Relaxed structures from a DFT study of one Na atom on free-standing graphene with a six-atom hole (one ring) whose 6 rim atoms are replaced by O

They can include metastable forms and reference structures, such as a clean host or a free molecule. Learned potentials proposed many of the starting structures, and made any amorphous part.

A slab (C60NaO6, net moment 0.6 μB), relaxed in r2SCAN+rVV10:
67
Lattice="14.7285 0 0 -7.3642 12.7552 0 0 0 14" pbc="T T F"
Na 0.071 0.172 0.019
C 3.647 0.695 0.021
C 6.121 0.705 0.021
C 8.6 0.705 0.02
C 11.075 0.696 0.02
O 2.424 1.4 0.021
C 4.883 1.403 0.021
C 7.361 1.415 0.02
C 9.839 1.403 0.019
O 12.297 1.401 0.018
O -0.004 2.8 0.021
C 2.425 2.81 0.022
C 4.894 2.826 0.021
C 7.36 2.828 0.019
C 9.827 2.825 0.019
C 12.294 2.809 0.02
C -1.226 3.508 0.021
C 1.217 3.507 0.022
C 3.659 3.527 0.022
C 6.124 3.535 0.02
C 8.597 3.536 0.019
C 11.063 3.526 0.019
C -1.23 4.933 0.022
C 1.222 4.934 0.023
C 3.671 4.948 0.022
C 11.05 4.949 0.02
C 6.129 4.961 0.02
C 8.591 4.961 0.019
C -2.454 5.655 0.021
C -0.004 5.653 0.023
C 2.446 5.655 0.023
C 4.906 5.667 0.021
C 7.361 5.678 0.019
C 9.815 5.666 0.019
C -2.459 7.085 0.022
C -0.004 7.073 0.023
C 2.451 7.085 0.023
C 4.911 7.097 0.021
C 7.36 7.098 0.019
C 9.81 7.096 0.02
C -3.694 7.802 0.021
C -1.235 7.791 0.023
C 1.228 7.79 0.023
C 3.686 7.804 0.022
C 6.134 7.818 0.02
C 8.586 7.818 0.019
C -3.708 9.225 0.021
C -1.24 9.215 0.023
C 1.233 9.216 0.023
C 3.699 9.224 0.022
C 6.142 9.246 0.02
C 8.578 9.244 0.019
C -4.939 9.942 0.02
C -2.471 9.925 0.022
C -0.004 9.923 0.023
C 2.463 9.925 0.022
C 4.932 9.944 0.02
O 7.361 9.947 0.019
C -2.482 11.347 0.022
C -0.004 11.335 0.022
C 2.474 11.347 0.021
O -4.939 11.352 0.02
O 4.929 11.351 0.02
C -1.243 12.046 0.022
C 1.236 12.046 0.021
C -3.718 12.053 0.021
C 3.711 12.053 0.02

A slab (C60NaO6, net moment 0.6 μB), relaxed in r2SCAN+rVV10:
67
Lattice="14.7285 0 0 -7.3642 12.7552 0 0 0 14" pbc="T T F"
C 3.622 0.691 0.039
C 6.097 0.697 0.045
C 8.577 0.697 0.043
C 11.052 0.69 0.036
O 2.405 1.393 0.035
C 4.86 1.396 0.041
C 7.338 1.408 0.042
C 9.815 1.397 0.035
O 12.272 1.392 0.028
O -0.027 2.798 0.027
C 2.402 2.799 0.035
C 4.87 2.818 0.038
C 7.337 2.82 0.034
C 9.804 2.818 0.026
C 12.272 2.801 0.022
C -1.244 3.5 0.022
C 1.191 3.498 0.031
C 3.634 3.519 0.037
C 6.101 3.528 0.035
C 8.574 3.528 0.026
C 11.042 3.519 0.019
C -1.253 4.925 0.02
C 1.199 4.925 0.033
C 3.648 4.94 0.037
C 11.028 4.941 0.013
C 6.106 4.953 0.031
C 8.569 4.953 0.02
C -2.476 5.647 0.015
C -0.026 5.645 0.028
C 2.423 5.647 0.038
C 4.883 5.658 0.036
C 7.338 5.67 0.025
C 9.792 5.658 0.014
C -2.481 7.077 0.019
C -0.027 7.065 0.033
C 2.427 7.076 0.042
C 4.888 7.088 0.037
C 7.337 7.09 0.025
C 9.788 7.088 0.015
C -3.716 7.794 0.018
C -1.258 7.783 0.029
C 1.205 7.783 0.041
C 3.663 7.795 0.043
C 6.112 7.809 0.033
C 8.564 7.81 0.02
C -3.729 9.217 0.026
C -1.263 9.208 0.037
C 1.21 9.208 0.047
C 3.675 9.216 0.045
C 6.116 9.235 0.035
C 8.56 9.235 0.026
C -4.96 9.934 0.029
C -2.493 9.918 0.036
C -0.027 9.915 0.046
C 2.44 9.918 0.048
C 4.908 9.933 0.041
O 7.337 9.943 0.03
O -4.964 11.343 0.035
C -2.506 11.34 0.042
C -0.027 11.328 0.049
C 2.451 11.34 0.048
O 4.911 11.344 0.041
C -3.742 12.048 0.039
C -1.266 12.039 0.047
C 1.213 12.039 0.048
C 3.687 12.049 0.042
Na 7.258 12.545 0.033

A slab (C60NaO6, net moment 0.7 μB), relaxed in r2SCAN+rVV10:
67
Lattice="14.7285 0 0 -7.3642 12.7552 0 0 0 14" pbc="T T F"
C 3.648 0.703 7.011
C 6.123 0.71 7.013
C 8.602 0.71 7.006
C 11.078 0.704 6.998
O 2.429 1.405 7.009
C 4.886 1.409 7.013
C 7.363 1.421 7.011
C 9.841 1.409 7.003
O 12.297 1.406 6.998
O -0.002 2.81 6.998
C 2.427 2.813 7.005
C 4.896 2.831 7.011
C 7.363 2.833 7.01
C 9.83 2.831 7.004
C 12.297 2.814 6.999
C -1.22 3.513 6.998
C 1.216 3.511 6.999
C 3.659 3.532 7.005
C 6.126 3.54 7.009
C 8.599 3.541 7.006
C 11.067 3.532 7.001
C -1.228 4.938 6.997
C 1.224 4.939 6.995
C 3.673 4.953 6.998
C 6.131 4.966 7.003
C 8.594 4.965 7.004
C 11.053 4.954 7.001
C -2.451 5.66 6.999
C -0.001 5.658 6.994
C 2.448 5.66 6.993
C 4.908 5.672 6.997
C 7.363 5.683 7.001
C 9.818 5.671 7.002
C -2.456 7.09 7
C -0.002 7.078 6.994
C 2.453 7.089 6.989
C 4.913 7.101 6.992
C 7.362 7.103 6.998
C 9.813 7.101 7.002
C -3.691 7.807 7.002
C -1.232 7.796 6.998
C 1.23 7.796 6.99
C 3.688 7.808 6.987
C 6.137 7.822 6.993
C 8.589 7.823 7
C -3.704 9.229 7.004
C -1.238 9.221 7.001
C 1.235 9.221 6.992
C 3.701 9.229 6.986
C 6.142 9.249 6.992
C 8.585 9.247 7
C -4.935 9.946 7.004
C -2.468 9.931 7.005
C -0.001 9.928 6.999
C 2.465 9.931 6.989
C 4.934 9.948 6.989
O 7.364 9.955 6.997
C -0.002 11.341 7.004
O -4.939 11.356 7.006
C -2.48 11.353 7.009
C 2.477 11.353 6.994
O 4.936 11.356 6.989
C -3.715 12.061 7.01
C -1.241 12.052 7.01
C 1.239 12.052 7.002
C 3.713 12.061 6.993
Na 7.383 12.567 7

A slab (C60NaO6, net moment 0.7 μB), relaxed in r2SCAN+rVV10:
67
Lattice="14.7285 0 0 -7.3642 12.7552 0 0 0 14" pbc="T T F"
C 3.652 0.702 6.982
C 6.128 0.709 6.975
C 8.607 0.709 6.981
C 11.082 0.702 6.995
O 2.435 1.405 6.985
C 4.891 1.408 6.976
C 7.368 1.42 6.978
C 9.845 1.409 6.993
O 12.304 1.403 7.005
O 0.003 2.809 7.004
C 2.433 2.811 6.985
C 4.901 2.83 6.976
C 7.368 2.833 6.985
C 9.835 2.83 7.005
C 12.303 2.814 7.013
C -1.214 3.512 7.013
C 1.223 3.51 6.994
C 3.665 3.531 6.979
C 6.131 3.54 6.982
C 8.605 3.54 7.001
C 11.072 3.53 7.017
C -1.222 4.937 7.017
C 1.23 4.937 6.995
C 3.678 4.952 6.981
C 6.137 4.965 6.988
C 8.599 4.965 7.011
C 11.058 4.953 7.026
C -2.446 5.659 7.025
C 0.005 5.657 7.006
C 2.453 5.659 6.986
C 4.914 5.671 6.984
C 7.369 5.682 7.003
C 9.823 5.671 7.024
C -2.451 7.089 7.022
C 0.004 7.077 7.003
C 2.458 7.088 6.986
C 4.919 7.1 6.987
C 7.368 7.102 7.007
C 9.818 7.1 7.025
C -3.686 7.807 7.024
C -1.227 7.795 7.01
C 1.236 7.794 6.991
C 3.694 7.807 6.984
C 6.143 7.821 6.997
C 8.594 7.823 7.018
C -3.699 9.229 7.014
C -1.233 9.22 7
C 1.241 9.22 6.986
C 3.706 9.228 6.985
C 6.148 9.248 6.998
C 8.59 9.248 7.013
C -4.929 9.947 7.01
C -2.463 9.93 7.002
C 0.004 9.927 6.987
C 2.47 9.929 6.982
C 4.939 9.945 6.991
O 7.367 9.955 7.005
C 0.003 11.34 6.979
O -4.932 11.354 7.001
C -2.475 11.352 6.989
C 2.481 11.351 6.982
O 4.941 11.356 6.992
C -3.711 12.059 6.99
C -1.236 12.051 6.979
C 1.244 12.051 6.978
C 3.717 12.06 6.989
Na 7.211 12.627 6.999
